Ca2Fe3RuSi2P2 (C2)

Ca2Fe3RuSi2P2 was built from CaFe2SiP (I4mm; itself a constructed crystal) by replacing 25% of the Fe by Ru in an ordered pattern.

The geometry is from r2SCAN (VASP, 450 eV cutoff) under symmetry constraints. Values from PBEsol (VASP) and the machine-learned potential PET-OMat-S follow a separate relaxation.

Computing times, on virtual CPUs of a shared Intel Xeon server
Method | k-points | One run
r2SCAN (VASP) | 6×7×7 | not given
r2SCAN (GPAW) | 6×7×7 | 4.5 min on 8 CPUs
PBEsol (VASP) | 6×7×7 | not given
mBEEF (VASP) | 6×7×7 | not given
PET-OMat-S | n/a | under 1 s on 1 CPU
PBEsol+DMFT (w2dynamics) | 8×6×8 | not given
One run is the wall time to compute the 10-atom cell from scratch, at fixed geometry with those k-points, plus any analysis of its bands, orbitals and charges, which differs between methods. DMFT's k-points and times are for primitive cells, which can have fewer atoms, and one run covers its bands and all the iterations of its loop.

The properties listed below are for a state with no moment on Fe. The formation energy's elemental references include orthorhombic P. The density of states is a broadened average over interpolated bands, and can be 20% or more from the value at the Fermi level itself.

The crystal is monoclinic (C2). Its primitive cell in extended XYZ format, in Å:
10
Lattice="-3.9487 3.9263 0 -3.9487 -3.9263 0 1.9743 1.9631 4.8544" pbc="T T T"
Si 0 0.053 3.52
Si -3.949 -0.053 3.52
P -1.911 1.963 1.333
P -2.037 -1.963 1.333
Ca -1.969 -1.957 4.85
Ca -1.98 1.957 4.85
Ru -3.949 1.963 2.378
Fe -3.949 -1.963 2.377
Fe -5.923 0 2.38
Fe -1.974 0 2.378

Property | r2SCAN | PBEsol | PET-OMat-S
Formation energy (eV/atom) | −0.606 | −0.774 | −0.703
Volume per atom (Å³) | 15.05 | 14.72 | 15.23
Bulk modulus (GPa) | n/a | n/a | 104
Density of states within 0.4 eV of E_F (states/eV per atom) | 0.64 | 0.70 | n/a

It has no band gap in r2SCAN, and the states at the Fermi level are mainly Fe d. Dynamical mean-field theory (PBEsol+DMFT in w2dynamics; U = 6.6 eV and J = 0.82 eV on Fe d; U = 4.7 eV and J = 0.62 eV on Ru d; a static U of 2 eV on P p) describes the paramagnet at 600 K. Such results depend on U and J, and some true Mott insulators stay metals. The paramagnet is a Fermi liquid. It has a mass enhancement of 1.4 and no large unscreened d moment.

At 0 K, PET-OMat-S finds no imaginary vibration in a supercell of 80 atoms. Its r2SCAN energy of mixing from CaFe2SiP and CaRu2SiP in the I4mm structure is +15 meV/atom.